Relaxed point defects in LaReOsSi2 (I-4m2)

Each is one defect in a periodic cell, named by the atoms that it adds and removes. Nearby atoms may have rearranged, and its site needn't be the most stable one. Unless it was free, the lattice is the bulk crystal's, which may come from another functional.

One La vacancy (La9Os10Re10Si20), relaxed in r2SCAN:
49
Lattice="-8.4921 4.2461 0 -6.3691 -6.3691 -5.0463 -10.6152 -6.3691 5.0463" pbc="T T T"
Si -8.488 -4.263 -3.699
Si -12.743 -4.233 -3.702
Re -10.602 -8.501 -2.529
Os -16.986 -6.368 -2.527
Os -12.729 -6.36 -2.532
Os -8.458 -6.374 -2.527
Re -6.369 -4.294 -2.547
Re -14.86 -4.201 -2.547
Re -10.616 -4.237 -2.537
Os -12.774 -2.123 -2.528
Os -8.504 -2.131 -2.529
Re -10.632 0.02 -2.524
Si -19.11 -6.373 -1.374
Si -10.59 -6.366 -1.399
Si -14.857 -6.343 -1.39
Si -6.366 -2.15 -1.403
Si -10.645 -2.115 -1.386
Si -14.879 -10.614 -1.345
Si -14.863 -2.125 -1.332
Si -10.599 2.132 -1.339
La -21.244 -8.486 0.005
La -16.978 -8.488 0.006
La -12.725 -8.476 -0.005
La -8.5 -4.252 -0.007
La -16.975 -4.241 0.006
La -12.74 -4.249 -0.003
La -12.75 -0.017 0.003
La -8.494 -0.006 -0.015
La -4.231 -0.01 -0.003
Si -14.872 -10.63 1.338
Si -10.612 -6.366 1.334
Si -10.604 2.131 1.345
Si -14.826 -6.378 1.389
Si -19.105 -6.347 1.404
Si -14.895 -2.127 1.403
Si -10.622 -2.144 1.389
Si -6.364 -2.12 1.376
Os -14.844 -8.512 2.525
Re -16.964 -6.368 2.529
Re -12.687 -6.37 2.546
Os -14.86 -4.254 2.539
Os -10.618 -4.274 2.53
Os -19.106 -4.212 2.529
Re -12.753 -2.13 2.533
Re -8.488 -2.117 2.525
Os -14.875 0.005 2.532
Re -17.037 -2.118 2.55
Si -12.727 -4.253 3.702
Si -16.994 -4.239 3.698

One Re vacancy (La10Os10Re9Si20), relaxed in r2SCAN:
49
Lattice="-8.4921 4.2461 0 -6.3691 -6.3691 -5.0463 -10.6152 -6.3691 5.0463" pbc="T T T"
La -6.366 -6.338 -4.991
Si -12.719 -4.267 -3.677
Si -8.42 -4.249 -3.551
Re -10.622 -8.514 -2.532
Os -17 -6.387 -2.526
Os -12.749 -6.384 -2.521
Os -8.523 -6.405 -2.528
Re -10.581 -4.258 -2.512
Re -14.861 -4.23 -2.531
Os -12.714 -2.149 -2.523
Os -8.521 -2.102 -2.522
Re -10.645 0.014 -2.509
Si -6.373 -2.187 -1.506
Si -14.864 -2.059 -1.508
Si -14.893 -10.613 -1.356
Si -14.874 -6.365 -1.378
Si -10.634 -6.392 -1.364
Si -19.105 -6.369 -1.341
Si -10.617 -2.122 -1.34
Si -10.59 2.137 -1.341
La -21.23 -8.492 -0.006
La -12.745 -8.5 -0.003
La -16.967 -4.256 0.005
La -12.745 -4.254 -0.006
La -8.46 -4.253 -0.038
La -12.788 0.001 -0.042
La -8.482 0.009 -0.003
La -4.255 0.013 -0.004
La -16.985 -8.52 0.061
Si -10.624 -2.125 1.339
Si -10.612 -6.372 1.356
Si -19.121 -6.35 1.374
Si -14.844 -6.35 1.369
Si -14.858 -2.1 1.406
Si -6.385 -2.146 1.399
Si -10.622 2.094 1.35
Si -14.932 -10.616 1.501
Os -14.828 -8.468 2.531
Re -16.978 -6.382 2.518
Re -12.717 -6.358 2.537
Os -19.101 -4.235 2.53
Os -14.844 -4.236 2.53
Os -10.609 -4.247 2.499
Re -16.995 -2.112 2.531
Re -12.725 -2.107 2.529
Re -8.518 -2.131 2.526
Os -14.872 0.003 2.569
Si -16.977 -4.248 3.67
Si -12.709 -4.234 3.668

One Os vacancy (La10Os9Re10Si20), relaxed in r2SCAN:
49
Lattice="-8.4921 4.2461 0 -6.3691 -6.3691 -5.0463 -10.6152 -6.3691 5.0463" pbc="T T T"
La -6.381 -6.371 -5.03
Si -16.981 -4.241 -3.672
Si -12.733 -4.247 -3.666
Si -8.496 -4.244 -3.684
Re -10.613 -8.487 -2.525
Os -16.992 -6.367 -2.534
Os -12.735 -6.374 -2.518
Os -8.484 -6.358 -2.519
Re -14.857 -4.237 -2.521
Re -10.608 -4.235 -2.523
Re -6.371 -4.248 -2.535
Os -12.731 -2.119 -2.521
Os -8.499 -2.129 -2.526
Re -10.617 0.004 -2.519
Si -19.091 -6.37 -1.404
Si -14.867 -6.367 -1.38
Si -10.61 -6.363 -1.374
Si -14.856 -2.115 -1.377
Si -10.612 -2.118 -1.365
Si -6.373 -2.131 -1.383
Si -10.617 2.126 -1.37
La -21.232 -8.484 -0.032
La -16.986 -8.49 0.027
La -12.739 -8.506 -0.032
La -16.978 -4.257 0.001
La -12.74 -4.258 -0.013
La -8.475 -4.248 0.022
La -12.745 0.001 0.018
La -8.494 0.016 -0.015
La -4.246 0.012 -0.015
Si -14.855 -10.619 1.371
Si -19.116 -6.375 1.372
Si -14.86 -6.371 1.378
Si -10.622 -6.376 1.359
Si -14.862 -2.137 1.412
Si -10.612 -2.125 1.363
Si -6.369 -2.105 1.4
Os -14.859 -8.503 2.522
Re -16.988 -6.371 2.521
Re -12.736 -6.374 2.518
Os -19.121 -4.254 2.512
Os -10.607 -4.257 2.51
Os -14.866 -4.246 2.528
Re -16.995 -2.121 2.52
Re -12.733 -2.121 2.519
Re -8.492 -2.122 2.523
Si -8.51 -4.245 3.642
Si -16.993 -4.244 3.669
Si -12.732 -4.247 3.662

One Si vacancy (La10Os10Re10Si19), relaxed in r2SCAN:
49
Lattice="-8.4921 4.2461 0 -6.3691 -6.3691 -5.0463 -10.6152 -6.3691 5.0463" pbc="T T T"
Si -12.72 -4.265 -3.732
Si -8.5 -4.236 -3.731
Re -10.571 -8.447 -2.51
Os -8.342 -6.373 -2.51
Os -16.957 -6.322 -2.532
Os -12.709 -6.32 -2.521
Re -10.611 -4.236 -2.545
Os -8.507 -2.17 -2.525
Os -12.875 -2.12 -2.511
Re -10.639 -0.043 -2.538
Re -6.354 -4.764 -2.443
Re -14.862 -3.723 -2.445
Si -14.861 -10.576 -1.391
Si -10.574 -6.333 -1.357
Si -14.841 -6.192 -1.438
Si -6.382 -2.293 -1.437
Si -10.634 -2.14 -1.354
Si -10.633 2.086 -1.405
Si -19.06 -6.333 -1.349
La -21.254 -8.486 -0.016
La -16.973 -8.538 0.049
La -12.731 -8.464 -0.011
La -12.737 -4.234 0.047
La -12.75 -0.01 0.033
La -8.475 0.038 0.044
La -4.229 -0.03 -0.017
La -16.972 -4.248 0.056
La -8.479 -4.225 0.056
Si -14.853 -10.596 1.302
Si -10.617 2.103 1.309
Si -19.113 -6.397 1.385
Si -14.884 -6.373 1.398
Si -10.623 -6.369 1.383
Si -10.583 -2.095 1.381
Si -6.346 -2.108 1.413
Si -14.839 -2.113 1.583
Os -14.879 -8.537 2.504
Re -12.752 -6.383 2.514
Os -19.116 -4.266 2.514
Os -10.608 -4.234 2.517
Re -16.996 -2.118 2.53
Re -12.686 -2.094 2.546
Re -8.478 -2.043 2.55
Re -17.004 -6.44 2.554
Os -14.861 -4.268 2.575
Os -14.835 0.035 2.592
Si -16.999 -4.278 3.661
Si -12.725 -4.244 3.663
La -10.621 -6.38 4.929
